Relaxed structures: NaAg3HfS4

In NaAg3HfS4, one Na atom in 4 was replaced by Mg, Ca or Hg. All runs used one cell of 36 atoms, in which the atoms and the lattice relaxed.

NaAg3HfS4 (P-43m), relaxed in r2SCAN+rVV10:
{"group": "P-43m", "cell": {"a": 6.059}, "sites": [["Ag", "3c", 0, 0.5, 0.5], ["Hf", "1b", 0.5, 0.5, 0.5], ["Na", "1a", 0, 0, 0], ["S", "4e", 0.2699, 0.2699, 0.2699]]}

Mg substituting for Na in NaAg3HfS4 (P-43m), 1 in 4, relaxed in r2SCAN:
{"group": "I-43m", "cell": {"a": 12.145}, "sites": [["Ag", "24g", 0.0073, 0.2428, 0.7572], ["Hf", "8c", 0.2416, 0.2416, 0.2416], ["Mg", "2a", 0, 0, 0], ["Na", "6b", 0, 0, 0.5], ["S", "8c", 0.123, 0.123, 0.123], ["S", "24g", 0.1299, 0.3574, 0.3574]]}

Mg substituting for Na in NaAg3HfS4 (P-43m), 1 in 4, relaxed in PBEsol:
{"group": "I-43m", "cell": {"a": 11.983}, "sites": [["Ag", "24g", 0.0057, 0.2449, 0.7551], ["Hf", "8c", 0.2433, 0.2433, 0.2433], ["Mg", "2a", 0, 0, 0], ["Na", "6b", 0, 0, 0.5], ["S", "8c", 0.1242, 0.1242, 0.1242], ["S", "24g", 0.1303, 0.36, 0.36]]}

Mg substituting for Na in NaAg3HfS4 (P-43m), 1 in 4, relaxed in r2SCAN+rVV10:
{"group": "I-43m", "cell": {"a": 12.054}, "sites": [["Ag", "24g", 0.0072, 0.2427, 0.7573], ["Hf", "8c", 0.2418, 0.2418, 0.2418], ["Mg", "2a", 0, 0, 0], ["Na", "6b", 0, 0, 0.5], ["S", "8c", 0.1226, 0.1226, 0.1226], ["S", "24g", 0.129, 0.3584, 0.3584]]}

Ca substituting for Na in NaAg3HfS4 (P-43m), 1 in 4, relaxed in r2SCAN:
{"group": "I-43m", "cell": {"a": 12.234}, "sites": [["Ag", "24g", 0.0022, 0.249, 0.751], ["Ca", "2a", 0, 0, 0], ["Hf", "8c", 0.2477, 0.2477, 0.2477], ["Na", "6b", 0, 0, 0.5], ["S", "8c", 0.1321, 0.1321, 0.1321], ["S", "24g", 0.1345, 0.3617, 0.3617]]}

Ca substituting for Na in NaAg3HfS4 (P-43m), 1 in 4, relaxed in PBEsol:
{"group": "I-43m", "cell": {"a": 12.06}, "sites": [["Ag", "24g", 0.0018, 0.2493, 0.7507], ["Ca", "2a", 0, 0, 0], ["Hf", "8c", 0.2482, 0.2482, 0.2482], ["Na", "6b", 0, 0, 0.5], ["S", "8c", 0.1318, 0.1318, 0.1318], ["S", "24g", 0.1337, 0.3632, 0.3632]]}

Ca substituting for Na in NaAg3HfS4 (P-43m), 1 in 4, relaxed in r2SCAN+rVV10:
{"group": "I-43m", "cell": {"a": 12.14}, "sites": [["Ag", "24g", 0.0016, 0.2494, 0.7506], ["Ca", "2a", 0, 0, 0], ["Hf", "8c", 0.2484, 0.2484, 0.2484], ["Na", "6b", 0, 0, 0.5], ["S", "8c", 0.1321, 0.1321, 0.1321], ["S", "24g", 0.134, 0.3631, 0.3631]]}

Hg substituting for Na in NaAg3HfS4 (P-43m), 1 in 4, spin-polarized, relaxed in r2SCAN:
{"group": "I-43m", "cell": {"a": 12.224}, "sites": [["Ag", "24g", 0.001, 0.2505, 0.2505], ["Hf", "8c", 0.2486, 0.2486, 0.7514], ["Hg", "2a", 0, 0, 0], ["Na", "6b", 0, 0, 0.5], ["S", "8c", 0.1371, 0.1371, 0.1371], ["S", "24g", 0.1351, 0.1351, 0.6365]]}

Hg substituting for Na in NaAg3HfS4 (P-43m), 1 in 4, spin-polarized, relaxed in PBEsol:
{"group": "I-43m", "cell": {"a": 12.042}, "sites": [["Ag", "24g", 0.0004, 0.2499, 0.2499], ["Hf", "8c", 0.2495, 0.2495, 0.7505], ["Hg", "2a", 0, 0, 0], ["Na", "6b", 0, 0, 0.5], ["S", "8c", 0.1346, 0.1346, 0.1346], ["S", "24g", 0.1347, 0.1347, 0.6349]]}

Hg substituting for Na in NaAg3HfS4 (P-43m), 1 in 4, spin-polarized, relaxed in r2SCAN+rVV10:
{"group": "I-43m", "cell": {"a": 12.126}, "sites": [["Ag", "24g", 0.0012, 0.2507, 0.2507], ["Hf", "8c", 0.2483, 0.2483, 0.7517], ["Hg", "2a", 0, 0, 0], ["Na", "6b", 0, 0, 0.5], ["S", "8c", 0.1364, 0.1364, 0.1364], ["S", "24g", 0.134, 0.134, 0.6358]]}
